Relaxed crystal structures

Sr2La2Ge2O9 (P21/c), relaxed in r2SCAN:
{"group": "P2_1/c", "cell": {"a": 8.009, "b": 11.331, "c": 11.585, "beta": 109.81}, "sites": [["Sr", "4e", 0.5284, 0.0951, 0.7972], ["Sr", "4e", 0.028, 0.0836, 0.8118], ["La", "4e", 0.3337, 0.1152, 0.4238], ["La", "4e", 0.8363, 0.1171, 0.4174], ["Ge", "4e", 0.225, 0.1951, 0.1319], ["Ge", "4e", 0.6542, 0.1922, 0.1239], ["O", "4e", 0.7746, 0.2216, 0.7492], ["O", "4e", 0.2387, 0.2205, 0.7615], ["O", "4e", 0.2201, 0.0484, 0.1736], ["O", "4e", 0.0804, 0.2372, 0.9892], ["O", "4e", 0.4302, 0.2347, 0.1096], ["O", "4e", 0.6501, 0.2334, 0.9786], ["O", "4e", 0.7002, 0.0461, 0.1698], ["O", "4e", 0.0783, 1.0026, 0.3994], ["O", "4e", 0.5719, 0.0084, 0.4009]]}

Sr2AgZn2V3O12 (I41/acd), relaxed in r2SCAN:
{"group": "I4_1/acd", "origin": 2, "cell": {"a": 12.759, "c": 12.544}, "sites": [["Ag", "8b", 0, 0.25, 0.125], ["Sr", "16e", 0.1201, 0, 0.25], ["Zn", "16c", 0, 0, 0], ["V", "8a", 0, 0.25, 0.375], ["V", "16e", 0.3712, 0, 0.25], ["O", "32g", 0.9544, 0.0456, 0.154], ["O", "32g", 0.1547, 0.963, 0.0483], ["O", "32g", 0.0486, 0.1524, 0.9564]]}

Sr2AgCd2V3O12 (I41/acd), relaxed in r2SCAN:
{"group": "I4_1/acd", "origin": 2, "cell": {"a": 13.037, "c": 12.978}, "sites": [["Ag", "8b", 0, 0.25, 0.125], ["Sr", "16e", 0.12, 0, 0.25], ["Cd", "16c", 0, 0, 0], ["V", "8a", 0, 0.25, 0.375], ["V", "16e", 0.371, 0, 0.25], ["O", "32g", 0.9529, 0.0515, 0.1615], ["O", "32g", 0.1615, 0.9621, 0.0539], ["O", "32g", 0.0565, 0.1603, 0.9543]]}

Sr2AgHg2V3O12 (I41/acd), relaxed in r2SCAN:
{"group": "I4_1/acd", "origin": 2, "cell": {"a": 13.116, "c": 13.119}, "sites": [["Ag", "8b", 0, 0.25, 0.125], ["Sr", "16e", 0.1195, 0, 0.25], ["Hg", "16c", 0, 0, 0], ["V", "8a", 0, 0.25, 0.375], ["V", "16e", 0.3706, 0, 0.25], ["O", "32g", 0.952, 0.0545, 0.1646], ["O", "32g", 0.1637, 0.9622, 0.0562], ["O", "32g", 0.0593, 0.163, 0.9536]]}

KSr2Hg2V3O12 (I41/acd), relaxed in r2SCAN:
{"group": "I4_1/acd", "origin": 2, "cell": {"a": 13.12, "c": 13.47}, "sites": [["K", "8b", 0, 0.25, 0.125], ["Sr", "16e", 0.1171, 0, 0.25], ["Hg", "16c", 0, 0, 0], ["V", "8a", 0, 0.25, 0.375], ["V", "16e", 0.3679, 0, 0.25], ["O", "32g", 0.9491, 0.0497, 0.165], ["O", "32g", 0.1618, 0.9655, 0.0531], ["O", "32g", 0.0603, 0.1639, 0.9515]]}

Sr2AgHg2(AsO4)3 (I41/acd), relaxed in r2SCAN:
{"group": "I4_1/acd", "origin": 2, "cell": {"a": 13.155, "c": 13.028}, "sites": [["Ag", "8b", 0, 0.25, 0.125], ["Sr", "16e", 0.1187, 0, 0.25], ["Hg", "16c", 0, 0, 0], ["As", "8a", 0, 0.25, 0.375], ["As", "16e", 0.3706, 0, 0.25], ["O", "32g", 0.9512, 0.053, 0.1636], ["O", "32g", 0.1658, 0.9612, 0.0558], ["O", "32g", 0.0599, 0.1666, 0.9547]]}

Sr2AgHgCdV3O12 (Ibca), relaxed in r2SCAN:
{"group": "Ibca", "cell": {"a": 13.079, "b": 13.079, "c": 13.044}, "sites": [["Ag", "8e", 0, 0.25, 0.1225], ["Sr", "8c", 0.1169, 0, 0.25], ["Sr", "8d", 0.25, 0.1274, 0], ["Hg", "8a", 0, 0, 0], ["Cd", "8b", 0.25, 0.25, 0.25], ["V", "8e", 0, 0.25, 0.3714], ["V", "8c", 0.3672, 0, 0.25], ["V", "8d", 0.25, 0.3756, 0], ["O", "16f", 0.949, 0.0541, 0.1638], ["O", "16f", 0.1633, 0.9588, 0.0557], ["O", "16f", 0.0587, 0.1623, 0.9507], ["O", "16f", 0.1981, 0.7059, 0.4121], ["O", "16f", 0.2846, 0.9119, 0.3044], ["O", "16f", 0.0891, 0.807, 0.2072]]}

Sr4Ag2HgCd3V6O24 (C2/c), relaxed in r2SCAN:
{"group": "I2/a", "cell": {"a": 13.058, "b": 13.058, "c": 13.013, "beta": 90.36}, "sites": [["Ag", "8f", 0.0001, 0.2507, 0.1238], ["Sr", "8f", 0.1184, 0.0001, 0.2503], ["Sr", "4e", 0.25, 0.1291, 0], ["Sr", "4e", 0.25, 0.6286, 0], ["Hg", "4a", 0, 0, 0], ["Cd", "4b", 0, 0.5, 0], ["Cd", "4d", 0.25, 0.25, 0.25], ["Cd", "4c", 0.75, 0.25, 0.25], ["V", "8f", 0.0002, 0.2486, 0.3732], ["V", "8f", 0.3691, 0.0003, 0.2519], ["V", "4e", 0.25, 0.3782, 0], ["V", "4e", 0.25, 0.8767, 0], ["O", "8f", 0.9498, 0.0533, 0.1648], ["O", "8f", 0.1636, 0.9602, 0.0559], ["O", "8f", 0.059, 0.1633, 0.9526], ["O", "8f", 0.0479, 0.4475, 0.1606], ["O", "8f", 0.8389, 0.5389, 0.0536], ["O", "8f", 0.9438, 0.3406, 0.9525], ["O", "8f", 0.1972, 0.7049, 0.4121], ["O", "8f", 0.2859, 0.9119, 0.3051], ["O", "8f", 0.09, 0.8064, 0.2046], ["O", "8f", 0.8005, 0.7964, 0.4115], ["O", "8f", 0.7134, 0.5885, 0.3032], ["O", "8f", 0.9112, 0.6929, 0.2068]]}

Sr4Ag2HgCd3V6O24 (P1), relaxed in r2SCAN:
{"group": "P1", "cell": {"a": 9.452, "b": 9.436, "c": 7.14, "alpha": 104.54, "beta": 104.73, "gamma": 96.39}, "sites": [["Ag", "1a", 0.0098, -0.0042, 0.2533], ["Ag", "1a", -0.0125, 0.0091, 0.7515], ["Sr", "1a", 0.5143, 0.5061, -0.0161], ["Sr", "1a", 0.5064, 0.5161, 0.4837], ["Sr", "1a", 0.7262, 0.2631, 0.2247], ["Sr", "1a", 0.2645, 0.7294, 0.7359], ["Hg", "1a", 0.6342, 0.9337, 0.3724], ["Cd", "1a", 0.0707, 0.367, 0.13], ["Cd", "1a", 0.3668, 0.0729, 0.636], ["Cd", "1a", 0.9381, 0.6263, 0.87], ["V", "1a", 0.2826, 0.7179, 0.26], ["V", "1a", 0.715, 0.2845, 0.7567], ["V", "1a", 0.3297, 0.1283, 0.1283], ["V", "1a", 0.8806, 0.6631, 0.369], ["V", "1a", 0.6675, 0.8743, 0.8677], ["V", "1a", 0.1255, 0.3335, 0.6285], ["O", "1a", 0.7198, 0.1853, 0.5252], ["O", "1a", 0.843, 0.2522, 0.9485], ["O", "1a", 0.2558, 0.843, 0.4587], ["O", "1a", 0.1799, 0.7292, 0.034], ["O", "1a", 0.4669, 0.7192, 0.2573], ["O", "1a", 0.253, 0.5516, 0.3127], ["O", "1a", 0.5522, 0.255, 0.8187], ["O", "1a", 0.7194, 0.4692, 0.7591], ["O", "1a", 0.6823, 0.9924, 0.1004], ["O", "1a", 0.0035, 0.3261, 0.4019], ["O", "1a", 0.3378, 0.0049, 0.9119], ["O", "1a", 0.9955, 0.66, 0.5939], ["O", "1a", 0.71, 0.5461, 0.3178], ["O", "1a", 0.4394, 0.3016, 0.1712], ["O", "1a", 0.2979, 0.444, 0.6715], ["O", "1a", 0.5423, 0.7103, 0.8193], ["O", "1a", 0.4005, 0.0659, 0.3279], ["O", "1a", 0.9503, 0.5906, 0.1777], ["O", "1a", 0.5961, 0.953, 0.6844], ["O", "1a", 0.0571, 0.4114, 0.8212], ["O", "1a", 0.8639, 0.8456, 0.3782], ["O", "1a", 0.1448, 0.1424, 0.1111], ["O", "1a", 0.1466, 0.1538, 0.6302], ["O", "1a", 0.8409, 0.8388, 0.8593]]}
